Relaxed structures from a DFT study of an adlayer of NH2 on Si-terminated IrSi(011) (axes b < a < c)

They can include metastable forms and reference structures, such as a clean host or a free molecule. Learned potentials proposed many of the starting structures, and made any amorphous part.

A slab (H46Ir48N23Si48), relaxed in rev-vdW-DF2 with the first 48 atoms held:
165
Lattice="13.176 0 0 -5.5698 11.9409 0 0 0 25" pbc="T T F"
Si 6.923 2.416 6
Si -0.296 2.818 6
Si 2.237 5.401 6
Si 8.194 5.803 6
Si -2.449 8.386 6
Si 3.507 8.788 6
Si 6.04 11.371 6
Si -1.179 11.774 6
Ir 0.398 0.6 6.788
Ir 4.62 2.107 6.788
Ir 8.888 3.585 6.788
Ir -0.066 5.092 6.788
Ir 4.201 6.571 6.788
Ir 8.423 8.078 6.788
Ir -0.485 9.556 6.788
Ir 3.737 11.063 6.788
Ir 6.696 0.194 7.05
Ir 10.963 1.672 7.05
Ir 2.009 3.179 7.05
Ir 6.277 4.657 7.05
Ir -2.677 6.164 7.05
Ir 1.59 7.643 7.05
Ir 5.812 9.15 7.05
Ir -3.096 10.628 7.05
Si 2.703 0.961 7.837
Si 8.66 1.364 7.837
Si 11.193 3.947 7.837
Si 3.973 4.349 7.837
Si 6.506 6.932 7.837
Si -0.713 7.334 7.837
Si 1.82 9.917 7.837
Si 7.777 10.319 7.837
Si 12.434 0.724 8.916
Si 5.215 1.126 8.916
Si 7.747 3.709 8.916
Si 0.528 4.111 8.916
Si 3.061 6.694 8.916
Si 9.018 7.096 8.916
Si -1.625 9.68 8.916
Si 4.331 10.082 8.916
Ir 10.131 0.415 9.704
Ir 1.222 1.894 9.704
Ir 5.444 3.401 9.704
Ir 9.712 4.879 9.704
Ir 0.758 6.386 9.704
Ir 5.025 7.864 9.704
Ir -3.929 9.371 9.704
Ir 0.339 10.849 9.704
Ir 2.828 4.482 9.946
Ir 2.425 8.912 9.911
Ir -2.278 11.888 9.924
Ir 7.512 1.472 9.953
Ir 11.771 2.953 10.005
Ir 7.148 5.972 10.011
Ir -1.857 7.494 10.021
Ir 6.618 10.473 10.014
Si 4.869 5.614 10.617
Si 3.557 2.204 10.742
Si -1.226 5.292 10.657
Si 7.267 8.303 10.749
Si 0.171 8.646 10.705
Si -4.534 11.592 10.721
Si 9.438 2.656 10.784
Si 2.671 11.175 10.755
Si 1.236 5.323 11.748
Si -0.097 1.87 11.812
Si 6.015 2.209 11.825
Si 8.605 4.926 11.78
Si 3.849 7.951 11.773
Si -3.399 8.309 11.832
Si -0.919 10.867 11.805
Si 5.147 11.345 11.857
Ir 2.008 3.042 12.39
Ir 1.078 11.905 12.407
Ir -0.607 4.064 12.51
Ir 3.46 5.671 12.452
Ir 1.542 7.759 12.478
Ir -3.202 10.639 12.542
Ir 10.664 1.729 12.63
Ir 6.042 4.589 12.635
Ir -2.543 6.063 12.597
Ir 7.919 7.018 12.579
Ir -1.181 8.594 12.623
Ir 7.346 11.645 12.704
Ir 4.06 1.182 12.892
Ir 8.263 2.946 12.949
Ir 5.884 8.928 12.895
Ir 3.294 10.234 12.925
Si 1.705 0.947 13.486
Si 5.66 6.709 13.812
Si 4.424 3.274 13.858
Si 9.253 0.379 13.987
Si -0.747 6.415 14.135
N 7.263 4.188 14.244
Si 1.247 9.612 14.18
H 6.927 1.331 14.442
N 2.698 3.673 14.401
N 10.229 4.965 14.44
H 1.606 6.078 14.417
N 3.877 6.48 14.366
N 0.991 6.888 14.357
N 4.532 9.41 14.442
N 0.869 11.327 14.406
N -0.253 4.682 14.495
H 3.263 7.29 14.496
N 8.436 7.648 14.521
N -0.559 9.266 14.514
N -3.812 10.046 14.534
N 7.917 1.513 14.58
Si 10.235 3.12 14.579
H 7.628 5.088 14.565
H 9.251 5.213 14.6
H 9.459 7.602 14.589
H 0.733 4.534 14.697
Si 7.618 9.383 14.67
H 2.548 4.616 14.768
H -1.027 10.142 14.764
N 7.042 11.136 14.814
H -0.103 11.664 14.796
H -3.116 9.382 14.885
N 4.123 0.328 14.983
H 12.068 1.759 15.005
H 6.735 3.788 15.034
H 4.271 8.585 14.979
H 1.604 11.704 15.008
H 2.304 2.976 15.052
H -0.745 3.998 15.112
H 4.867 10.105 15.113
H 6.076 11.327 15.118
H 3.841 5.895 15.211
H 7.978 6.995 15.185
H 1.224 7.493 15.177
H -3.779 10.867 15.152
H -2.215 11.649 15.234
N 1.423 1.163 15.266
H -2.465 5.371 15.259
H -0.766 8.568 15.253
H 7.665 11.741 15.368
H 8.147 1.95 15.489
N 11.679 2.54 15.543
N 6.264 6.426 15.532
H 0.645 1.757 15.563
N 5.05 3.191 15.594
H 4.138 1.076 15.681
N 4.312 11.904 15.657
N -1.311 6.913 15.802
N 1.778 9.073 15.842
H 2.193 1.208 15.929
H 5.638 2.4 15.87
H 5.83 5.592 15.944
H -2.261 7.2 16.034
H 6.088 7.235 16.139
H 2.733 9.303 16.115
H 10.022 0.808 16.218
N 9.287 3.165 16.178
H 8.516 3.836 16.229
H 3.607 11.353 16.162
H 4.329 3.289 16.311
N 7.239 9.08 16.387
H 11.519 2.239 16.508
H -0.853 6.506 16.619
H 1.147 9.344 16.601
H 7.694 8.344 16.925
H 9.883 3.344 16.989
H 6.999 9.871 16.981

A slab (H46Ir48N23Si48), relaxed in rev-vdW-DF2 with the first 48 atoms held:
165
Lattice="13.176 0 0 -5.5698 11.9409 0 0 0 25" pbc="T T F"
Si 6.923 2.416 6
Si -0.296 2.818 6
Si 2.237 5.401 6
Si 8.194 5.803 6
Si -2.449 8.386 6
Si 3.507 8.788 6
Si 6.04 11.371 6
Si -1.179 11.774 6
Ir 0.398 0.6 6.788
Ir 4.62 2.107 6.788
Ir 8.888 3.585 6.788
Ir -0.066 5.092 6.788
Ir 4.201 6.571 6.788
Ir 8.423 8.078 6.788
Ir -0.485 9.556 6.788
Ir 3.737 11.063 6.788
Ir 6.696 0.194 7.05
Ir 10.963 1.672 7.05
Ir 2.009 3.179 7.05
Ir 6.277 4.657 7.05
Ir -2.677 6.164 7.05
Ir 1.59 7.643 7.05
Ir 5.812 9.15 7.05
Ir -3.096 10.628 7.05
Si 2.703 0.961 7.837
Si 8.66 1.364 7.837
Si 11.193 3.947 7.837
Si 3.973 4.349 7.837
Si 6.506 6.932 7.837
Si -0.713 7.334 7.837
Si 1.82 9.917 7.837
Si 7.777 10.319 7.837
Si 12.434 0.724 8.916
Si 5.215 1.126 8.916
Si 7.747 3.709 8.916
Si 0.528 4.111 8.916
Si 3.061 6.694 8.916
Si 9.018 7.096 8.916
Si -1.625 9.68 8.916
Si 4.331 10.082 8.916
Ir 10.131 0.415 9.704
Ir 1.222 1.894 9.704
Ir 5.444 3.401 9.704
Ir 9.712 4.879 9.704
Ir 0.758 6.386 9.704
Ir 5.025 7.864 9.704
Ir -3.929 9.371 9.704
Ir 0.339 10.849 9.704
Ir 7.508 1.472 9.94
Ir 2.432 8.916 9.925
Ir -2.276 11.889 9.92
Ir 11.776 2.955 10.008
Ir 2.837 4.488 9.975
Ir 7.133 5.958 9.97
Ir -1.859 7.491 10.012
Ir 6.62 10.477 10.003
Si 3.534 2.212 10.739
Si -1.202 5.293 10.661
Si 4.821 5.628 10.675
Si 7.283 8.292 10.692
Si 0.184 8.637 10.699
Si 2.652 11.193 10.732
Si -4.533 11.599 10.698
Si 9.446 2.638 10.79
Si -0.09 1.874 11.818
Si 5.992 2.183 11.827
Si 8.617 4.893 11.766
Si 1.296 5.361 11.812
Si 3.828 7.911 11.791
Si -3.401 8.305 11.82
Si -0.924 10.879 11.798
Si 5.115 11.35 11.832
Ir 1.991 3.054 12.441
Ir 6.183 4.515 12.425
Ir 1.07 11.913 12.403
Ir -0.6 4.075 12.519
Ir 7.915 6.996 12.517
Ir 1.536 7.751 12.504
Ir -3.217 10.628 12.516
Ir 10.682 1.705 12.634
Ir -2.549 6.066 12.572
Ir -1.19 8.618 12.581
Ir 3.584 5.651 12.738
Ir 5.879 8.998 12.722
Ir 7.317 11.615 12.655
Ir 4.038 1.182 12.862
Ir 3.257 10.222 12.877
Ir 8.309 2.916 12.968
Si 1.677 0.885 13.454
Si 5.668 6.7 13.456
Si 4.227 3.374 13.762
Si 9.276 0.332 13.987
N 7.21 4.169 14.184
Si -0.836 6.432 14.158
Si 1.228 9.642 14.178
N 0.841 6.977 14.35
N 4.456 9.236 14.309
N 10.201 4.973 14.433
N 0.859 11.357 14.409
H 6.97 1.336 14.457
N 2.491 3.491 14.45
N -0.296 4.72 14.503
H 7.577 5.073 14.491
N 8.341 7.585 14.494
N -0.59 9.309 14.475
N -3.857 9.979 14.491
N 7.965 1.49 14.593
Si 10.206 3.13 14.588
H 9.215 5.209 14.555
H 1.53 6.231 14.577
H 9.351 7.516 14.648
H 4.109 8.331 14.633
Si 7.565 9.34 14.596
H 0.692 4.629 14.729
H -1.061 10.191 14.693
N 6.984 11.076 14.736
H 2.359 4.45 14.832
H -3.162 9.303 14.821
H -0.104 11.72 14.801
N 3.154 5.947 14.882
N 4.119 0.399 14.974
H 12.034 1.766 15.011
H 6.618 3.814 14.95
H 6.007 11.226 15.035
H 1.603 11.719 15.009
H 2.155 2.759 15.079
H -0.767 4.018 15.113
H 7.806 6.957 15.12
H 1.006 7.625 15.148
H 4.799 9.768 15.114
H -3.815 10.792 15.122
N 1.362 0.999 15.243
N 5.948 6.518 15.215
H 3.13 6.936 15.152
H -0.837 8.626 15.215
H -2.189 11.681 15.224
H 10.649 5.385 15.269
H 7.593 11.667 15.319
H 0.592 1.609 15.53
H 8.198 1.917 15.508
N 11.645 2.547 15.548
N 4.964 3.348 15.469
H 3.894 5.554 15.463
H 5.632 5.649 15.649
N 4.322 11.795 15.636
H 4.075 1.157 15.66
H 5.504 2.505 15.688
N -1.421 6.967 15.804
H 5.806 7.326 15.827
N 1.746 9.128 15.842
H 2.134 1.093 15.9
H -2.378 7.203 16.058
H 2.734 9.194 16.081
H 3.615 11.227 16.119
H 10.059 0.67 16.233
N 9.26 3.187 16.188
H 4.246 3.419 16.195
H 8.458 3.821 16.218
N 7.097 9.029 16.291
H 11.477 2.251 16.512
H -0.907 6.647 16.628
H 1.185 9.495 16.613
H 7.482 8.264 16.842
H 6.845 9.816 16.885
H 9.844 3.406 16.998

A slab (H46Ir48N23Si48), relaxed in rev-vdW-DF2 with the first 48 atoms held:
165
Lattice="13.176 0 0 -5.5698 11.9409 0 0 0 25" pbc="T T F"
Si 6.923 2.416 6
Si -0.296 2.818 6
Si 2.237 5.401 6
Si 8.194 5.803 6
Si -2.449 8.386 6
Si 3.507 8.788 6
Si 6.04 11.371 6
Si -1.179 11.774 6
Ir 0.398 0.6 6.788
Ir 4.62 2.107 6.788
Ir 8.888 3.585 6.788
Ir -0.066 5.092 6.788
Ir 4.201 6.571 6.788
Ir 8.423 8.078 6.788
Ir -0.485 9.556 6.788
Ir 3.737 11.063 6.788
Ir 6.696 0.194 7.05
Ir 10.963 1.672 7.05
Ir 2.009 3.179 7.05
Ir 6.277 4.657 7.05
Ir -2.677 6.164 7.05
Ir 1.59 7.643 7.05
Ir 5.812 9.15 7.05
Ir -3.096 10.628 7.05
Si 2.703 0.961 7.837
Si 8.66 1.364 7.837
Si 11.193 3.947 7.837
Si 3.973 4.349 7.837
Si 6.506 6.932 7.837
Si -0.713 7.334 7.837
Si 1.82 9.917 7.837
Si 7.777 10.319 7.837
Si 12.434 0.724 8.916
Si 5.215 1.126 8.916
Si 7.747 3.709 8.916
Si 0.528 4.111 8.916
Si 3.061 6.694 8.916
Si 9.018 7.096 8.916
Si -1.625 9.68 8.916
Si 4.331 10.082 8.916
Ir 10.131 0.415 9.704
Ir 1.222 1.894 9.704
Ir 5.444 3.401 9.704
Ir 9.712 4.879 9.704
Ir 0.758 6.386 9.704
Ir 5.025 7.864 9.704
Ir -3.929 9.371 9.704
Ir 0.339 10.849 9.704
Ir 2.42 8.913 9.899
Ir -2.305 11.877 9.942
Ir 7.517 1.468 9.963
Ir 11.78 2.953 10.013
Ir 2.827 4.491 9.952
Ir 7.146 5.966 10.012
Ir -1.856 7.482 10.011
Ir 6.605 10.442 9.966
Si 4.872 5.62 10.612
Si 3.522 2.236 10.685
Si -1.218 5.284 10.657
Si 0.172 8.645 10.691
Si 9.46 2.634 10.787
Si 7.256 8.305 10.762
Si 2.699 11.164 10.797
Si -4.599 11.607 10.788
Si -0.054 1.885 11.829
Si 6.015 2.217 11.778
Si 8.601 4.915 11.778
Si 1.253 5.313 11.755
Si 3.84 7.996 11.763
Si -3.41 8.258 11.811
Si -0.975 10.84 11.787
Si 5.263 11.366 11.902
Ir 3.479 5.716 12.443
Ir 1.028 11.889 12.39
Ir 2.019 3.026 12.459
Ir -0.599 4.071 12.523
Ir 1.541 7.751 12.459
Ir -3.24 10.503 12.504
Ir -2.55 6.051 12.591
Ir 7.891 6.994 12.585
Ir -1.172 8.549 12.605
Ir 4.083 1.218 12.699
Ir 10.688 1.737 12.66
Ir 6.034 4.579 12.66
Ir 8.277 2.943 12.947
Ir 7.517 11.782 12.885
Ir 5.889 8.95 12.955
Ir 3.29 10.26 12.997
Si 4.469 3.209 13.848
Si 5.656 6.709 13.828
Si 1.7 1.081 13.863
Si 9.295 0.385 14.032
Si -0.73 6.421 14.12
Si 1.246 9.707 14.18
H 6.975 1.404 14.295
N 7.234 4.143 14.257
N 2.814 3.745 14.411
N 10.199 5.007 14.447
N 3.871 6.563 14.353
N 1.006 6.909 14.364
H 3.268 7.391 14.407
N 0.693 11.417 14.423
N -0.248 4.689 14.503
H 1.614 6.1 14.468
N -0.539 9.233 14.487
N 4.548 9.437 14.5
N -3.791 9.901 14.487
N 7.938 1.453 14.622
Si 10.125 3.177 14.615
H 7.606 5.024 14.615
H 9.234 5.308 14.598
N 8.407 7.543 14.554
H 9.427 7.475 14.635
N 3.269 0.447 14.718
H 0.732 4.524 14.733
H 2.711 4.73 14.654
Si 7.631 9.296 14.728
H -0.259 11.679 14.697
H -3.113 9.194 14.792
H -1.088 10.05 14.753
H -2.183 11.392 14.881
H 6.706 3.692 15.026
H 4.288 8.617 15.047
N 7.125 11.073 14.954
H 1.359 11.9 15.036
H 11.927 1.788 15.147
H 2.345 3.133 15.124
H -0.787 4.032 15.108
H -3.693 10.688 15.138
H 3.784 6.021 15.223
H 7.93 6.895 15.21
H 1.227 7.542 15.164
H -0.706 8.522 15.229
H 4.859 10.153 15.164
H 6.147 11.268 15.211
H -2.477 5.405 15.26
H 3.6 0.992 15.522
N 1.25 1.777 15.493
H 8.108 1.96 15.51
N 5.101 2.909 15.547
H 0.365 2.269 15.62
N 11.535 2.617 15.604
N 6.22 6.371 15.563
H 7.688 11.627 15.612
N 4.372 11.933 15.699
H 5.614 2.055 15.775
N -1.296 6.922 15.796
N 1.753 9.172 15.845
H 5.765 5.534 15.942
H -2.243 7.213 16.038
H 2.698 9.422 16.133
H 10.216 0.834 16.21
N 9.144 3.263 16.197
H 6.031 7.162 16.189
H 1.485 1.246 16.332
H 4.446 3.105 16.306
H 8.389 3.948 16.262
H 3.628 11.493 16.255
N 7.35 8.985 16.457
H 11.433 2.459 16.61
H -0.842 6.495 16.606
H 1.104 9.376 16.609
H 9.712 3.367 17.039
H 7.696 8.176 16.968
H 7.032 9.724 17.078

A slab (H46Ir48N23Si48), relaxed in rev-vdW-DF2 with the first 48 atoms held:
165
Lattice="13.176 0 0 -5.5698 11.9409 0 0 0 25" pbc="T T F"
Si 6.923 2.416 6
Si -0.296 2.818 6
Si 2.237 5.401 6
Si 8.194 5.803 6
Si -2.449 8.386 6
Si 3.507 8.788 6
Si 6.04 11.371 6
Si -1.179 11.774 6
Ir 0.398 0.6 6.788
Ir 4.62 2.107 6.788
Ir 8.888 3.585 6.788
Ir -0.066 5.092 6.788
Ir 4.201 6.571 6.788
Ir 8.423 8.078 6.788
Ir -0.485 9.556 6.788
Ir 3.737 11.063 6.788
Ir 6.696 0.194 7.05
Ir 10.963 1.672 7.05
Ir 2.009 3.179 7.05
Ir 6.277 4.657 7.05
Ir -2.677 6.164 7.05
Ir 1.59 7.643 7.05
Ir 5.812 9.15 7.05
Ir -3.096 10.628 7.05
Si 2.703 0.961 7.837
Si 8.66 1.364 7.837
Si 11.193 3.947 7.837
Si 3.973 4.349 7.837
Si 6.506 6.932 7.837
Si -0.713 7.334 7.837
Si 1.82 9.917 7.837
Si 7.777 10.319 7.837
Si 12.434 0.724 8.916
Si 5.215 1.126 8.916
Si 7.747 3.709 8.916
Si 0.528 4.111 8.916
Si 3.061 6.694 8.916
Si 9.018 7.096 8.916
Si -1.625 9.68 8.916
Si 4.331 10.082 8.916
Ir 10.131 0.415 9.704
Ir 1.222 1.894 9.704
Ir 5.444 3.401 9.704
Ir 9.712 4.879 9.704
Ir 0.758 6.386 9.704
Ir 5.025 7.864 9.704
Ir -3.929 9.371 9.704
Ir 0.339 10.849 9.704
Ir 7.501 1.504 9.93
Ir 2.444 8.915 9.95
Ir -2.273 11.888 9.909
Ir 11.78 2.952 9.995
Ir 2.829 4.468 9.96
Ir 7.139 5.972 10.02
Ir -1.85 7.5 10.017
Ir 6.62 10.448 10.002
Si -1.223 5.294 10.628
Si 4.849 5.625 10.644
Si 2.611 11.25 10.639
Si 0.185 8.639 10.72
Si -4.522 11.586 10.695
Si 3.536 2.19 10.771
Si 9.457 2.636 10.77
Si 7.237 8.297 10.774
Si -0.088 1.836 11.791
Si 5.943 2.252 11.818
Si 8.589 4.885 11.782
Si 1.236 5.311 11.769
Si -3.403 8.32 11.806
Si -0.903 10.899 11.81
Si 5.153 11.121 11.849
Si 3.919 7.902 11.851
Ir 6.637 0.035 12.38
Ir 1.933 3.044 12.421
Ir 10.723 1.467 12.484
Ir -0.659 4.082 12.505
Ir 6.18 4.611 12.515
Ir 3.481 5.569 12.526
Ir -2.59 6.059 12.525
Ir 1.541 7.68 12.495
Ir -3.153 10.636 12.512
Ir 7.93 7.015 12.579
Ir -1.177 8.576 12.625
Ir 3.163 10.091 12.585
Ir 7.367 11.553 12.662
Ir 8.368 2.839 12.947
Ir 4.058 1.28 12.977
Ir 5.885 8.911 13.092
Si 1.702 0.891 13.453
Si 4.114 3.474 13.816
Si 9.24 0.098 13.853
Si 5.758 6.637 13.877
Si -0.798 6.446 14.083
Si 1.261 9.572 14.129
N 7.019 3.809 14.232
N 2.333 3.612 14.443
N 9.988 5.173 14.425
H 8.989 5.421 14.414
H 1.568 5.974 14.383
N 3.99 6.357 14.419
N 0.968 6.798 14.357
N 0.903 11.298 14.358
H 7.095 1.269 14.502
N 11.266 2.166 14.483
H -0.923 2.435 14.465
Si 9.949 3.394 14.496
N 8.574 7.632 14.492
H 9.598 7.6 14.451
N -0.546 9.264 14.51
N -3.683 10.035 14.52
N 8.107 1.362 14.574
N -0.497 4.666 14.579
H 3.473 7.213 14.64
H 6.489 3.078 14.706
Si 7.774 9.331 14.686
H 2.167 4.548 14.815
H 3.994 8.988 14.793
H -2.956 9.384 14.828
H -0.999 10.149 14.758
N 7.147 11.046 14.78
H -0.042 11.685 14.786
H 7.258 4.55 14.91
H 0.423 4.448 14.964
N 4.977 9.155 15.022
H 1.651 11.621 14.98
N 4.27 0.491 15.062
H 11.086 1.357 15.122
H 1.969 2.897 15.086
H -3.635 10.862 15.129
H 6.178 11.12 15.079
H 3.953 5.688 15.205
H 10.423 5.656 15.24
H 8.223 6.956 15.184
H 1.233 7.404 15.166
N 1.431 1.054 15.253
H -1.171 4.292 15.256
H -0.716 8.586 15.262
H 7.727 11.662 15.354
H -2.062 11.865 15.437
H 8.383 1.814 15.458
N 4.391 11.763 15.487
H 0.566 1.441 15.634
N 4.585 3.749 15.581
N 6.442 6.308 15.563
H 4.654 10.743 15.573
H 4.42 1.257 15.726
H 5.259 8.435 15.695
N -1.445 6.862 15.764
N 1.796 9.054 15.796
H 2.217 1.234 15.875
H 5.507 3.66 16.004
H -2.128 7.579 16.005
H 5.778 5.751 16.108
H 6.628 7.163 16.112
H 2.754 9.281 16.069
N 9.592 3.253 16.229
H 3.898 3.373 16.236
H 9.326 0.058 16.254
N 7.525 8.988 16.435
H 1.178 9.405 16.535
H -0.899 6.603 16.587
H 9.048 3.941 16.745
H 10.056 2.59 16.844
H 8.246 8.477 16.944
H 7.142 9.727 17.022

A slab (H48Ir48N24Si48), relaxed in rev-vdW-DF2 with the first 48 atoms held:
168
Lattice="13.176 0 0 -5.5698 11.9409 0 0 0 25" pbc="T T F"
Si 6.923 2.416 6
Si -0.296 2.818 6
Si 2.237 5.401 6
Si 8.194 5.803 6
Si -2.449 8.386 6
Si 3.507 8.788 6
Si 6.04 11.371 6
Si -1.179 11.774 6
Ir 0.398 0.6 6.788
Ir 4.62 2.107 6.788
Ir 8.888 3.585 6.788
Ir -0.066 5.092 6.788
Ir 4.201 6.571 6.788
Ir 8.423 8.078 6.788
Ir -0.485 9.556 6.788
Ir 3.737 11.063 6.788
Ir 6.696 0.194 7.05
Ir 10.963 1.672 7.05
Ir 2.009 3.179 7.05
Ir 6.277 4.657 7.05
Ir -2.677 6.164 7.05
Ir 1.59 7.643 7.05
Ir 5.812 9.15 7.05
Ir -3.096 10.628 7.05
Si 2.703 0.961 7.837
Si 8.66 1.364 7.837
Si 11.193 3.947 7.837
Si 3.973 4.349 7.837
Si 6.506 6.932 7.837
Si -0.713 7.334 7.837
Si 1.82 9.917 7.837
Si 7.777 10.319 7.837
Si 12.434 0.724 8.916
Si 5.215 1.126 8.916
Si 7.747 3.709 8.916
Si 0.528 4.111 8.916
Si 3.061 6.694 8.916
Si 9.018 7.096 8.916
Si -1.625 9.68 8.916
Si 4.331 10.082 8.916
Ir 10.131 0.415 9.704
Ir 1.222 1.894 9.704
Ir 5.444 3.401 9.704
Ir 9.712 4.879 9.704
Ir 0.758 6.386 9.704
Ir 5.025 7.864 9.704
Ir -3.929 9.371 9.704
Ir 0.339 10.849 9.704
Ir -2.272 11.906 9.895
Ir 7.536 1.488 9.964
Ir 2.807 4.489 9.978
Ir 7.126 5.946 9.973
Ir 2.427 8.956 9.951
Ir 6.64 10.427 9.965
Ir -1.364 2.962 10.085
Ir -1.833 7.498 10.069
Si 4.877 5.608 10.649
Si 3.388 2.303 10.745
Si 7.292 8.25 10.688
Si 9.476 2.698 10.788
Si -1.198 5.28 10.768
Si 0.192 8.639 10.768
Si -4.573 11.684 10.757
Si 2.607 11.156 10.906
Si 6.086 2.392 11.83
Si 1.29 5.518 11.781
Si 3.778 7.945 11.76
Si -0.839 10.966 11.772
Si 5.348 11.088 11.821
Si 8.477 4.957 11.882
Si -3.361 8.364 11.871
Si 11.863 1.584 12.124
Ir 9.496 0.841 12.307
Ir -3.099 10.658 12.428
Ir 6.667 0.163 12.489
Ir 3.483 5.665 12.475
Ir -2.749 6.104 12.538
Ir 4.177 1.33 12.609
Ir 6.145 4.758 12.561
Ir 1.601 7.867 12.599
Ir 7.843 7.27 12.684
Ir -1.135 8.596 12.716
Ir 5.626 8.921 12.742
Ir -0.394 4.348 12.813
Ir 7.538 11.501 12.904
Ir 2.047 2.863 13.042
Ir 8.231 2.997 13.161
Ir 3.177 10.381 13.39
N 11.633 2.729 13.509
H 10.663 3.082 13.469
Si -0.622 6.435 13.85
Si 5.721 6.719 13.872
Si 1.474 0.853 14.085
Si 8.111 9.258 14.08
N 9.208 1.482 14.281
H -0.662 11.364 14.283
N 0.358 11.373 14.308
H 5.314 11.863 14.306
N 0.792 3.797 14.405
N 5.446 3.827 14.4
H 1.762 6.047 14.403
N 3.973 6.43 14.371
N 1.113 6.836 14.403
Si 1.134 9.725 14.393
H 11.842 2.517 14.486
H 6.231 3.154 14.51
H 3.351 7.236 14.488
N 4.579 9.336 14.499
N -2.85 11.535 14.473
Si 3.874 2.891 14.569
N 9.598 5.722 14.595
H 8.919 6.5 14.623
H -2.841 8.507 14.591
N 6.296 11.835 14.615
N -0.609 9.109 14.704
H 10.019 1.888 14.767
H 1.267 4.529 14.932
H 3.507 0.089 14.953
H 4.245 8.535 15.037
Si 8.649 0.047 15.14
H 6.242 0.06 15.077
H 12.092 0.747 15.136
H 0.349 3.157 15.08
Si 8.909 4.122 15.082
H 5.57 4.527 15.147
H 3.744 5.707 15.092
N -3.596 8.932 15.144
H -1.247 9.805 15.099
H 5.172 9.854 15.145
H -3.177 10.752 15.079
H 10.373 5.926 15.247
H 6.493 11.005 15.231
H 1.274 7.39 15.264
H -0.661 8.296 15.326
N 6.211 6.554 15.601
N -1.135 6.335 15.656
N 7.156 9.48 15.694
N 0.841 1.264 15.755
H 5.283 1.355 15.81
N 4.289 1.606 15.782
N 10.363 3.512 15.93
N 3.258 4.091 15.879
H 7.172 6.692 15.908
H -3.836 8.303 15.917
H 6.602 8.647 15.913
H 11.124 4.191 16.031
N 7.344 0.774 16.149
H -1.709 7.04 16.126
N 1.614 9.245 16.062
H 0.654 0.421 16.31
H 1.546 1.783 16.287
H 7.475 1.786 16.28
H 2.353 3.851 16.291
H -0.353 6.126 16.281
H 5.552 6.788 16.346
H 6.946 4.613 16.405
H 2.501 9.608 16.421
N 7.841 4.129 16.486
H 7.81 9.617 16.471
H 4.966 11.071 16.536
N 4.043 11.498 16.549
H 4.017 1.826 16.744
H 3.915 4.092 16.669
H 10.2 3.032 16.815
H 0.908 9.292 16.8
H 7.2 0.325 17.056
H 9.525 0.149 17.374
H 8.29 4.405 17.363
